Relaxed structures from a DFT study of an N vacancy near the interface of Si3N4 on the polar faces of Al0.25Ga0.75N

They can include metastable forms and reference structures, such as a clean host or a free molecule. Learned potentials proposed many of the starting structures, and made any amorphous part.

A periodic cell (Al20Ga55H21N145Si50, charge +3), relaxed in r2SCAN:
291
Lattice="11.4786 0 0 -0.4415 11.4701 0 -0.3003 -0.2072 23.7841" pbc="T T T"
H 7.245 10.328 0.031
N 10.216 1.171 0.472
N 0.089 6.581 0.485
N 9.105 4.364 0.602
N 6.98 1.977 0.723
N 5.894 5.094 0.722
N 3.316 5.697 0.69
N 3.815 2.66 0.835
N 0.785 3.514 0.828
N 2.169 8.863 0.802
N 10.575 9.647 0.795
N 4.307 11.07 0.803
N 1.651 0.376 0.927
N 8.297 7.367 0.868
N 5.255 8.053 0.978
N 7.476 10.43 1.008
Ga 8.725 2.437 1.253
Ga 7.731 5.582 1.31
Ga 1.85 7.024 1.277
Ga 10.134 7.84 1.321
Al 9.265 10.935 1.32
Ga 6.536 0.281 1.441
Al 0.424 1.635 1.362
Ga 5.692 3.191 1.367
Ga 10.995 4.859 1.415
Al 0.85 10.149 1.403
Ga 3.358 0.842 1.488
Ga 2.606 4.024 1.486
Ga 3.916 9.344 1.539
Ga 7.015 8.648 1.568
Al 4.824 6.354 1.666
N 8.791 2.499 3.224
N 9.241 10.923 3.221
N 0.373 1.74 3.257
N 5.663 3.315 3.322
N 10.957 4.829 3.287
N 7.793 5.533 3.261
N 1.791 7.057 3.257
N 10.116 7.818 3.26
N 0.873 10.045 3.303
N 6.532 0.205 3.369
N 3.489 0.947 3.402
N 2.588 4.08 3.381
N 3.907 9.32 3.441
N 4.793 6.335 3.473
N 6.957 8.606 3.46
Ga 1.686 0.418 3.944
Ga 10.106 1.229 3.943
Ga 6.996 2.007 3.945
Ga 9.173 4.283 3.92
Ga 10.555 9.633 3.93
Ga 3.918 2.743 4
Ga 0.805 3.496 3.971
Al 6.098 5.032 3.988
Al 3.031 5.815 4.018
Ga -0.015 6.598 3.962
Ga 8.335 7.315 3.957
Al 2.15 8.835 3.985
Ga 7.468 10.434 3.985
Al 5.23 8.108 4.073
Ga 4.353 11.147 4.064
N 1.695 0.45 5.893
N 10.099 1.228 5.88
N 6.989 1.959 5.895
N 3.896 2.754 5.923
N 0.781 3.54 5.902
N 9.251 4.302 5.859
N 6.114 5.038 5.854
N 2.992 5.84 5.886
N -0.013 6.557 5.899
N 8.341 7.348 5.885
N 5.2 8.135 5.923
N 2.167 8.833 5.877
N 10.539 9.646 5.867
N 7.427 10.458 5.92
N 4.373 11.13 5.993
Al 6.553 0.213 6.548
Ga 8.765 2.502 6.512
Al 10.984 4.802 6.506
Ga 7.881 5.556 6.503
Ga 4.786 6.32 6.54
Al 1.718 7.098 6.518
Ga 10.117 7.867 6.522
Ga 6.995 8.645 6.518
Al 3.891 9.368 6.543
Ga 9.217 10.915 6.548
Ga 3.455 0.963 6.578
Ga 0.385 1.731 6.563
Ga 5.673 3.257 6.55
Ga 2.567 4.04 6.552
Ga 0.833 10.133 6.555
N 6.54 0.224 8.44
N 8.761 2.511 8.445
N 10.993 4.798 8.396
N 7.831 5.561 8.426
N 1.723 7.105 8.388
N 6.955 8.635 8.449
N 3.919 9.34 8.421
N 3.425 1.008 8.526
N 0.419 1.707 8.519
N 5.633 3.289 8.493
N 2.611 4.009 8.491
N 4.831 6.323 8.481
N 10.109 7.913 8.456
N 0.848 10.194 8.515
N 9.215 10.921 8.49
Ga 9.204 4.32 9.027
Ga -0.042 6.609 9.03
Ga 8.321 7.368 9.019
Al 5.227 8.105 9.031
Ga 10.09 1.242 9.11
Ga 6.986 2.004 9.101
Al 3.902 2.76 9.114
Ga 0.836 3.522 9.134
Al 6.113 5.039 9.054
Ga 3.02 5.823 9.092
Ga 2.153 8.867 9.126
Ga 7.431 10.42 9.095
Ga 4.314 11.145 9.084
Al 1.719 0.459 9.169
Ga 10.561 9.697 9.188
N 9.196 4.332 10.946
N 6.132 5.017 10.941
N -0.017 6.658 10.947
N 8.346 7.4 10.925
N 5.217 8.113 10.913
N 3.908 2.775 11.007
N 2.966 5.858 11.03
N 4.269 11.069 11.023
N 1.686 0.465 11.085
N 10.072 1.309 11.05
N 7.043 1.996 11.07
N 0.816 3.506 11.128
N 2.179 8.822 11.086
N 7.428 10.434 11.053
N 10.559 9.767 11.203
Ga 10.968 4.883 11.518
Ga 4.787 6.3 11.53
Ga 6.465 0.188 11.615
Al 8.793 2.596 11.572
Ga 5.674 3.247 11.622
Ga 7.861 5.64 11.579
Ga 10.1 7.917 11.604
Ga 6.989 8.62 11.562
Al 3.928 9.287 11.602
Ga 3.468 0.982 11.727
Al 0.354 1.715 11.652
Al 1.671 7.085 11.673
Ga 9.134 11.039 11.75
Ga 2.605 4.07 11.758
Ga 0.941 10.136 11.862
H 0.239 1.499 13.233
H 3.656 1.133 13.3
N 8.964 2.969 13.375
N 10.796 5.23 13.444
N 5.015 6.166 13.422
N 6.102 0.073 13.464
N 8.071 5.801 13.498
N 1.397 7.172 13.549
N 9.994 7.848 13.503
N 6.989 8.335 13.46
N 2.959 4.307 13.63
N 4.058 8.732 13.557
N 5.598 3.199 13.743
N 9.027 0.021 13.809
H -0.009 4.561 13.848
N 1.577 9.857 13.827
H 6.57 3.48 13.928
Si 9.151 4.595 13.916
H 4.253 9.672 13.939
Si 8.396 7.447 14.006
Si 5.493 7.667 14.027
Si -0.213 6.865 14.106
H 0.465 2.656 14.245
Si 4.55 4.724 14.162
Si 2.381 8.369 14.306
H 9.329 10.995 14.352
Si 5.682 1.43 14.483
Si 6.973 11.225 14.515
Si 8.871 1.746 14.551
N 0.573 3.392 14.96
Si 2.183 3.921 15.082
Si 0.91 10.626 15.124
N 7.308 1.44 15.185
N 1.559 0.829 15.411
N 10.684 10.679 15.547
N 9.215 4.337 15.583
N 3.416 2.776 15.693
N 5.69 7.706 15.746
N 8.463 7.89 15.726
N 10.12 1.85 15.756
N 4.743 0.61 15.861
N 4.662 4.949 15.888
N -0.389 6.806 15.869
N 6.614 10.245 15.855
Si 10.633 3.466 15.968
N 2.797 8.062 16.008
Si -0.079 0.837 16.133
Si 3.066 1.219 16.144
H 9.067 5.129 16.192
N 1.921 5.252 16.233
Si 7.035 8.628 16.298
Si 4.596 3.463 16.749
Si 9.811 7.611 16.742
Si 4.366 7.966 16.725
N 1.279 10.043 16.778
Si 5.266 10.913 16.809
H 6.739 2.461 17
Si 3.404 5.431 17.014
Si 0.477 5.745 16.981
Si -0.369 10.226 17.163
N 11.079 4.178 17.435
Si 2.505 9.178 17.45
N 4.231 9.612 17.38
N 6.012 2.888 17.596
H 6.772 6.16 17.707
N 2.687 1.327 17.809
N 10.305 8.932 17.808
N -0.138 0.354 17.879
N 9.404 6.458 17.943
N 4.031 6.722 17.928
N 3.539 4.012 18.018
N 7.052 8.784 18.026
N 6.742 0.169 18.134
H 2.051 0.625 18.16
N 0.601 6.712 18.445
Si 7.927 6.026 18.622
Si 2.817 2.703 18.792
Si 9.986 3.861 18.783
Si 7.322 10.367 18.775
N 8.241 4.367 18.893
N 9.604 2.197 19.046
Si 6.672 3.724 19.039
Si 10.567 6.48 19.22
N 2.119 8.826 19.206
Si 10.334 0.668 19.254
Si 5.816 1.104 19.298
N 8.948 10.663 19.37
Si 10.1 9.278 19.502
H 8.771 2.224 19.637
Si 4.242 6.221 19.594
Si 6.496 8.092 19.569
Si 1.614 7.24 19.761
N 4.097 2.164 19.887
N 1.465 2.978 19.864
N 5.405 4.79 19.855
N 10.874 4.906 19.895
N 4.511 11.223 19.97
N 2.555 5.818 20.101
N 7.502 6.826 20.106
N 4.893 7.835 20.147
N 6.517 2.46 20.243
N 9.915 7.739 20.189
N 6.628 9.7 20.217
N 2.145 0.271 20.369
Si 1.118 4.603 20.395
N -0.04 9.851 20.481
Si 1.703 10.002 20.466
Si 3.755 0.661 20.691
Si 5.021 3.368 20.759
Si 4.742 9.579 20.753
Si 1.109 1.533 20.884
N 10.973 0.879 21.004
H -0.397 10.663 20.998
Si 8.681 7.354 21.295
N 0.723 7.33 21.402
H 0.181 8.198 21.378
N 3.086 9.775 21.623
Si 7.245 10.018 21.808
N 8.366 0.212 22.06
N 0.805 4.772 22.139
N 4.182 3.654 22.25
N 9.543 5.956 22.195
N 8.205 8.679 22.207
N 4.087 0.893 22.348
N 5.511 10.029 22.332
Si 9.839 1.141 22.401
N 1.617 2.163 22.416
N 10.2 2.96 22.382
H 4.588 6.233 22.382
H 7.607 0.727 22.528
Si -0.093 6.206 22.463
Si 9.327 4.371 22.776
Si 3.31 2.273 22.923
Si 0.436 3.297 22.892
Si 4.033 10.753 22.85
Si 4.323 5.069 23.242
H 1.979 8.708 23.567
H 10.221 9.425 23.555
H 7.939 7.419 23.654
H 4.973 7.869 23.74

A periodic cell (Al20Ga55H21N145Si50, charge +1), relaxed in r2SCAN:
291
Lattice="11.4786 0 0 -0.4415 11.4701 0 -0.3003 -0.2072 23.7841" pbc="T T T"
H 7.263 10.303 0.04
N 10.209 1.145 0.492
N 0.089 6.562 0.515
N 9.172 4.358 0.662
N 3.325 5.691 0.699
N 6.984 1.968 0.765
N 3.809 2.659 0.839
N 0.781 3.504 0.842
N 5.893 5.085 0.757
N 2.168 8.851 0.813
N 10.571 9.628 0.81
N 4.307 11.065 0.81
N 8.292 7.347 0.887
N 1.649 0.366 0.951
N 5.253 8.045 0.994
N 7.474 10.414 1.02
Ga 8.745 2.491 1.223
Al 0.412 1.637 1.349
Ga 7.778 5.524 1.29
Ga 1.835 6.997 1.263
Ga 10.147 7.797 1.3
Al 9.265 10.931 1.318
Ga 6.547 0.274 1.443
Ga 5.691 3.185 1.365
Ga 10.917 4.822 1.377
Al 0.844 10.134 1.403
Ga 3.357 0.844 1.482
Ga 2.576 4.02 1.47
Ga 3.912 9.336 1.536
Ga 7.023 8.626 1.567
Al 4.826 6.341 1.677
N 8.79 2.488 3.241
N 9.24 10.91 3.233
N 0.373 1.73 3.264
N 5.662 3.307 3.336
N 10.972 4.816 3.3
N 7.793 5.526 3.28
N 1.797 7.052 3.267
N 10.117 7.806 3.264
N 0.872 10.033 3.312
N 6.533 0.192 3.381
N 3.49 0.941 3.406
N 2.592 4.072 3.383
N 3.906 9.314 3.447
N 4.794 6.33 3.489
N 6.957 8.597 3.469
Ga 1.682 0.412 3.927
Ga 10.101 1.225 3.933
Ga 7.005 2.002 3.93
Ga 9.186 4.277 3.906
Ga -0.013 6.576 3.946
Ga 8.338 7.298 3.947
Ga 10.551 9.615 3.919
Ga 3.916 2.742 3.991
Ga 0.8 3.498 3.956
Al 6.105 5.025 3.985
Al 3.029 5.806 4.012
Al 2.15 8.821 3.979
Ga 7.47 10.424 3.979
Al 5.231 8.101 4.071
Ga 4.353 11.141 4.057
N 1.696 0.443 5.891
N 10.1 1.22 5.885
N 6.988 1.952 5.899
N 3.896 2.748 5.925
N 0.785 3.532 5.906
N 9.252 4.296 5.868
N 6.112 5.032 5.861
N 2.992 5.833 5.89
N -0.011 6.552 5.903
N 8.342 7.343 5.889
N 5.2 8.131 5.928
N 2.168 8.827 5.88
N 10.539 9.638 5.868
N 7.428 10.451 5.925
N 4.373 11.124 5.997
Al 6.554 0.209 6.539
Ga 8.766 2.498 6.501
Ga 5.674 3.249 6.54
Ga 2.566 4.032 6.543
Al 10.985 4.796 6.495
Ga 7.884 5.549 6.493
Ga 4.786 6.313 6.532
Al 1.716 7.091 6.511
Ga 10.12 7.859 6.511
Ga 6.998 8.638 6.51
Al 3.89 9.364 6.537
Ga 0.832 10.128 6.543
Ga 9.219 10.909 6.539
Ga 3.454 0.957 6.567
Ga 0.386 1.726 6.551
N 6.539 0.221 8.439
N 8.761 2.507 8.445
N 10.995 4.795 8.395
N 7.83 5.558 8.425
N 1.724 7.103 8.387
N 6.955 8.632 8.448
N 3.918 9.338 8.421
N 3.425 1.004 8.525
N 0.42 1.702 8.518
N 5.633 3.286 8.492
N 2.612 4.005 8.491
N 4.831 6.32 8.481
N 10.109 7.91 8.455
N 0.848 10.191 8.512
N 9.216 10.916 8.49
Ga 9.204 4.317 9.018
Al 6.113 5.036 9.047
Ga -0.042 6.605 9.023
Ga 8.321 7.364 9.011
Al 5.227 8.102 9.024
Ga 10.091 1.239 9.102
Ga 6.986 2.002 9.094
Al 3.902 2.757 9.108
Ga 0.836 3.518 9.125
Ga 3.02 5.82 9.086
Ga 2.152 8.864 9.119
Ga 7.431 10.417 9.088
Ga 4.314 11.143 9.077
Al 1.718 0.455 9.162
Ga 10.562 9.693 9.182
N 9.196 4.332 10.94
N 6.132 5.017 10.938
N -0.016 6.658 10.943
N 8.346 7.399 10.919
N 5.216 8.114 10.907
N 10.071 1.307 11.046
N 3.907 2.774 11.004
N 2.966 5.858 11.027
N 4.269 11.069 11.02
N 1.685 0.462 11.08
N 7.043 1.997 11.067
N 0.815 3.505 11.124
N 2.179 8.822 11.083
N 7.428 10.435 11.052
N 10.559 9.766 11.203
Ga 10.969 4.882 11.515
Ga 4.787 6.302 11.524
Ga 6.464 0.19 11.614
Al 0.354 1.713 11.645
Al 8.793 2.597 11.566
Ga 5.673 3.248 11.622
Ga 7.862 5.64 11.575
Ga 10.1 7.915 11.602
Ga 6.989 8.618 11.557
Al 3.928 9.287 11.599
Ga 3.466 0.98 11.723
Al 1.671 7.086 11.672
Ga 9.134 11.038 11.749
Ga 2.603 4.07 11.756
Ga 0.942 10.136 11.865
H 0.242 1.497 13.225
H 3.638 1.129 13.292
N 8.967 2.973 13.366
N 10.797 5.233 13.439
N 5.014 6.173 13.415
N 6.103 0.085 13.462
N 8.072 5.803 13.493
N 1.394 7.179 13.545
N 9.992 7.847 13.498
N 6.988 8.334 13.452
N 2.951 4.316 13.625
N 4.058 8.737 13.552
N 5.594 3.207 13.742
N 9.03 0.023 13.806
H -0.01 4.564 13.849
N 1.579 9.863 13.825
H 6.565 3.492 13.927
Si 9.153 4.598 13.914
H 4.251 9.676 13.938
Si 8.394 7.45 14.009
Si 5.492 7.673 14.028
Si -0.214 6.868 14.111
H 0.47 2.659 14.248
Si 4.539 4.737 14.162
Si 2.38 8.373 14.31
H 9.334 11.001 14.353
Si 5.684 1.438 14.491
Si 8.877 1.752 14.547
Si 6.974 11.232 14.515
N 0.574 3.401 14.956
Si 2.183 3.932 15.088
Si 0.919 10.636 15.127
N 7.315 1.447 15.176
N 1.569 0.839 15.411
N 10.692 10.691 15.535
N 9.213 4.337 15.576
N 10.127 1.856 15.743
N 3.422 2.788 15.686
N 5.689 7.717 15.742
N 8.46 7.895 15.722
N 6.611 10.25 15.847
N 4.744 0.616 15.856
N 4.638 4.975 15.877
N -0.394 6.808 15.865
Si 10.634 3.473 15.971
N 2.798 8.063 16.003
Si -0.073 0.845 16.137
Si 3.071 1.236 16.152
H 9.05 5.116 16.201
N 1.91 5.261 16.232
Si 7.035 8.634 16.307
Si 4.598 3.49 16.747
Si 9.808 7.614 16.749
Si 4.365 7.969 16.728
N 1.281 10.044 16.774
Si 5.265 10.918 16.812
H 6.754 2.514 16.965
Si 3.389 5.446 17.022
Si 0.467 5.75 16.995
Si -0.37 10.236 17.159
N 11.075 4.183 17.433
N 4.225 9.619 17.369
Si 2.499 9.176 17.464
N 6.028 2.948 17.551
H 6.781 6.189 17.72
N 2.694 1.348 17.813
N 10.298 8.946 17.789
N -0.137 0.366 17.868
N 9.409 6.463 17.943
N 4.032 6.731 17.929
N 3.535 4.022 18.01
N 7.046 8.798 18.026
N 6.729 0.175 18.127
H 2.073 0.639 18.177
N 0.604 6.725 18.441
Si 7.932 6.038 18.641
Si 2.822 2.721 18.813
Si 9.979 3.873 18.794
Si 7.321 10.377 18.778
N 8.241 4.373 18.852
N 9.602 2.206 19.039
Si 6.679 3.727 19.028
Si 10.571 6.496 19.234
N 2.125 8.826 19.206
Si 10.342 0.684 19.262
Si 5.815 1.089 19.314
N 8.948 10.678 19.345
Si 10.095 9.29 19.494
Si 4.246 6.222 19.605
Si 6.515 8.098 19.589
H 8.793 2.243 19.667
N 5.407 4.787 19.843
Si 1.608 7.237 19.787
N 4.097 2.175 19.901
N 1.464 2.99 19.867
N 10.873 4.916 19.886
N 4.503 11.223 19.977
N 2.565 5.822 20.103
N 7.52 6.841 20.115
N 4.902 7.841 20.147
N 6.52 2.443 20.201
N 9.905 7.765 20.168
N 6.628 9.716 20.218
N 2.148 0.278 20.368
Si 1.101 4.604 20.439
N -0.037 9.866 20.451
Si 1.702 10.006 20.466
Si 3.751 0.671 20.702
Si 5.054 3.372 20.774
Si 4.746 9.579 20.765
Si 1.106 1.544 20.896
N 10.984 0.866 20.977
H -0.392 10.695 20.953
Si 8.723 7.34 21.341
N 0.712 7.311 21.388
H 0.152 8.164 21.354
N 3.086 9.774 21.627
Si 7.263 10.043 21.81
N 8.367 0.239 22.042
N 0.777 4.768 22.156
N 9.554 6.026 22.214
N 8.218 8.711 22.2
N 4.197 3.651 22.257
N 5.512 10.042 22.334
N 4.078 0.896 22.358
Si 9.84 1.198 22.397
N 1.603 2.177 22.422
N 10.177 2.933 22.405
H 4.617 6.224 22.403
H 7.598 0.779 22.46
Si 8.827 4.274 22.537
Si -0.188 6.181 22.469
Si 3.288 2.283 22.923
Si 0.344 3.29 22.893
Si 4.033 10.758 22.855
Si 4.349 5.056 23.259
H 1.971 8.694 23.577
H 10.207 9.409 23.569
H 7.945 7.363 23.667
H 4.972 7.849 23.756

A periodic cell (Al20Ga55H21N145Si50, charge +3), relaxed in HSE06:
291
Lattice="11.4786 0 0 -0.4415 11.4701 0 -0.3003 -0.2072 23.7841" pbc="T T T"
H 7.274 10.326 0.032
N 10.219 1.174 0.472
N 0.09 6.581 0.48
N 9.115 4.37 0.602
N 6.986 1.978 0.743
N 5.896 5.093 0.73
N 3.32 5.695 0.696
N 3.819 2.661 0.832
N 0.791 3.517 0.828
N 2.171 8.864 0.809
N 10.579 9.648 0.805
N 4.311 11.068 0.795
N 1.655 0.376 0.941
N 8.301 7.369 0.87
N 5.256 8.05 0.986
N 7.481 10.428 1.011
Ga 8.732 2.438 1.256
Ga 7.736 5.584 1.313
Ga 1.852 7.024 1.277
Ga 10.137 7.841 1.327
Al 9.27 10.937 1.329
Ga 6.541 0.278 1.441
Al 0.429 1.635 1.365
Ga 5.694 3.192 1.372
Ga 11.002 4.86 1.415
Al 0.853 10.15 1.416
Ga 3.365 0.843 1.486
Ga 2.611 4.022 1.488
Ga 3.918 9.344 1.54
Ga 7.017 8.646 1.571
Al 4.825 6.352 1.674
N 8.797 2.5 3.227
N 9.244 10.923 3.229
N 0.376 1.742 3.26
N 5.666 3.314 3.326
N 10.961 4.83 3.287
N 7.797 5.534 3.263
N 1.793 7.056 3.257
N 10.118 7.817 3.266
N 0.876 10.044 3.313
N 6.535 0.203 3.37
N 3.495 0.948 3.401
N 2.591 4.079 3.382
N 3.91 9.321 3.442
N 4.796 6.334 3.48
N 6.96 8.605 3.463
Ga 1.692 0.419 3.943
Ga 10.109 1.23 3.945
Ga 7.001 2.006 3.944
Ga 9.178 4.284 3.922
Ga 10.558 9.631 3.935
Ga 3.921 2.744 4.003
Ga 0.808 3.5 3.973
Al 6.102 5.031 3.992
Al 3.032 5.815 4.021
Ga -0.011 6.597 3.966
Ga 8.336 7.315 3.962
Al 2.156 8.832 3.988
Ga 7.468 10.434 3.988
Al 5.232 8.108 4.076
Ga 4.357 11.147 4.066
N 1.699 0.451 5.892
N 10.102 1.227 5.882
N 6.992 1.959 5.895
N 3.898 2.753 5.925
N 0.784 3.539 5.903
N 9.253 4.302 5.862
N 6.117 5.037 5.857
N 2.995 5.838 5.888
N -0.011 6.557 5.901
N 8.343 7.348 5.889
N 5.203 8.134 5.926
N 2.169 8.832 5.88
N 10.541 9.644 5.87
N 7.43 10.456 5.922
N 4.375 11.129 5.995
Al 6.556 0.212 6.549
Ga 8.768 2.5 6.513
Al 10.987 4.801 6.509
Ga 7.883 5.555 6.506
Ga 4.789 6.32 6.54
Al 1.721 7.096 6.52
Ga 10.119 7.867 6.526
Ga 6.997 8.644 6.521
Al 3.895 9.366 6.544
Ga 3.457 0.962 6.579
Ga 0.388 1.73 6.563
Ga 5.675 3.256 6.551
Ga 2.57 4.038 6.553
Ga 0.836 10.134 6.554
Ga 9.22 10.915 6.551
N 6.542 0.223 8.442
N 8.763 2.509 8.447
N 10.995 4.797 8.399
N 7.833 5.559 8.428
N 1.725 7.103 8.39
N 3.921 9.338 8.423
N 3.428 1.006 8.527
N 0.421 1.705 8.519
N 5.636 3.288 8.493
N 2.613 4.008 8.491
N 4.832 6.321 8.481
N 10.109 7.911 8.459
N 6.957 8.634 8.451
N 0.85 10.193 8.514
N 9.217 10.919 8.492
Ga 9.205 4.317 9.028
Ga -0.041 6.607 9.03
Ga 8.321 7.366 9.022
Al 5.23 8.102 9.032
Ga 10.092 1.241 9.109
Ga 6.988 2.003 9.101
Al 3.903 2.76 9.114
Ga 0.84 3.519 9.133
Al 6.114 5.038 9.055
Ga 3.022 5.821 9.094
Ga 2.155 8.865 9.123
Ga 7.432 10.419 9.097
Ga 4.317 11.143 9.083
Al 1.72 0.458 9.168
Ga 10.563 9.696 9.19
N 9.198 4.329 10.947
N 6.132 5.014 10.943
N -0.018 6.655 10.948
N 8.345 7.397 10.927
N 5.218 8.107 10.915
N 10.072 1.306 11.048
N 3.909 2.774 11.007
N 2.966 5.856 11.032
N 4.272 11.064 11.022
N 1.688 0.462 11.083
N 7.043 1.994 11.069
N 0.818 3.506 11.124
N 2.178 8.82 11.083
N 7.429 10.431 11.057
N 10.559 9.765 11.205
Ga 10.97 4.878 11.518
Ga 4.787 6.295 11.533
Ga 6.466 0.186 11.618
Al 0.357 1.715 11.644
Al 8.794 2.593 11.571
Ga 5.675 3.245 11.62
Ga 7.862 5.637 11.578
Ga 10.099 7.914 11.606
Ga 6.989 8.616 11.565
Al 3.927 9.281 11.597
Ga 3.471 0.978 11.719
Al 1.67 7.084 11.673
Ga 9.135 11.039 11.748
Ga 2.606 4.068 11.758
Ga 0.94 10.134 11.86
H 0.247 1.496 13.226
H 3.667 1.133 13.299
N 8.963 2.967 13.373
N 10.799 5.225 13.444
N 5.017 6.152 13.426
N 6.104 0.083 13.467
N 8.073 5.794 13.495
N 1.39 7.175 13.548
N 9.987 7.838 13.502
N 6.984 8.322 13.462
N 2.957 4.305 13.634
N 4.054 8.72 13.555
N 5.593 3.193 13.749
N 9.023 0.028 13.816
N 1.574 9.857 13.826
H 6.563 3.474 13.934
H -0.011 4.558 13.853
Si 9.156 4.592 13.91
H 4.253 9.658 13.934
Si 8.391 7.436 14.006
Si 5.489 7.656 14.025
Si -0.219 6.86 14.104
Si 4.546 4.713 14.169
H 0.473 2.652 14.257
Si 2.377 8.37 14.303
H 9.324 11.006 14.36
Si 5.678 1.434 14.486
Si 6.97 11.237 14.521
Si 8.87 1.75 14.554
N 0.578 3.39 14.966
Si 2.184 3.926 15.088
Si 0.911 10.625 15.125
N 7.306 1.444 15.189
N 1.561 0.827 15.415
N 10.687 10.683 15.544
N 9.218 4.332 15.575
N 3.412 2.779 15.696
N 5.686 7.703 15.743
N 8.456 7.884 15.725
N 10.125 1.852 15.754
N 4.742 0.618 15.862
N 4.656 4.943 15.896
N -0.398 6.801 15.866
N 6.609 10.246 15.852
Si 10.634 3.467 15.964
N 2.794 8.063 16.005
Si -0.076 0.836 16.132
Si 3.065 1.222 16.146
H 9.068 5.12 16.187
N 1.914 5.253 16.236
Si 7.029 8.629 16.291
Si 9.805 7.607 16.74
Si 4.364 7.969 16.72
Si 4.583 3.46 16.759
N 1.275 10.042 16.775
Si 5.264 10.915 16.806
H 6.71 2.438 17.018
Si 3.396 5.433 17.016
Si 0.464 5.744 16.98
Si -0.372 10.226 17.159
N 11.07 4.186 17.432
Si 2.502 9.175 17.442
N 4.225 9.614 17.369
N 5.987 2.86 17.619
H 6.762 6.174 17.714
N 2.683 1.334 17.808
N 10.3 8.931 17.799
N -0.142 0.352 17.875
N 9.402 6.456 17.944
N 4.022 6.727 17.924
N 3.53 4.017 18.023
N 7.045 8.789 18.02
N 6.729 0.173 18.129
H 2.052 0.63 18.16
N 0.595 6.713 18.441
Si 7.923 6.03 18.623
Si 2.813 2.704 18.797
Si 9.981 3.87 18.777
Si 7.312 10.373 18.766
N 8.231 4.369 18.883
N 9.608 2.205 19.044
Si 6.662 3.731 19.044
Si 10.564 6.486 19.219
N 2.118 8.825 19.197
Si 10.334 0.672 19.251
Si 5.795 1.13 19.277
N 8.942 10.668 19.359
Si 10.094 9.284 19.489
H 8.765 2.229 19.618
Si 4.236 6.227 19.588
Si 6.492 8.096 19.562
Si 1.608 7.241 19.752
N 4.096 2.163 19.884
N 1.463 2.984 19.867
N 5.397 4.794 19.852
N 10.87 4.911 19.892
N 4.511 11.234 19.958
N 2.549 5.822 20.095
N 7.499 6.83 20.105
N 4.89 7.841 20.137
N 6.506 2.469 20.243
N 9.908 7.748 20.184
N 6.624 9.704 20.209
N 2.141 0.277 20.363
Si 1.112 4.611 20.392
Si 1.704 10.006 20.45
N -0.039 9.856 20.46
Si 3.752 0.656 20.692
Si 4.745 9.593 20.739
Si 5.014 3.37 20.757
Si 1.108 1.539 20.883
N 10.973 0.882 21.003
H -0.394 10.667 20.978
Si 8.675 7.361 21.29
H 0.163 8.191 21.347
N 0.71 7.328 21.383
N 3.09 9.794 21.604
Si 7.244 10.02 21.799
N 8.374 0.208 22.066
N 0.798 4.774 22.136
N 9.545 5.958 22.19
N 8.195 8.679 22.204
N 4.084 0.896 22.346
N 4.186 3.656 22.253
N 5.511 10.036 22.319
Si 9.843 1.141 22.403
N 1.619 2.166 22.415
N 10.203 2.96 22.387
H 4.591 6.23 22.394
H 7.612 0.726 22.52
Si -0.102 6.208 22.453
Si 9.347 4.377 22.783
Si 4.037 10.758 22.84
Si 3.312 2.276 22.921
Si 0.437 3.298 22.891
Si 4.326 5.064 23.254
H 1.973 8.717 23.576
H 10.229 9.431 23.568
H 7.946 7.42 23.658
H 4.973 7.856 23.75
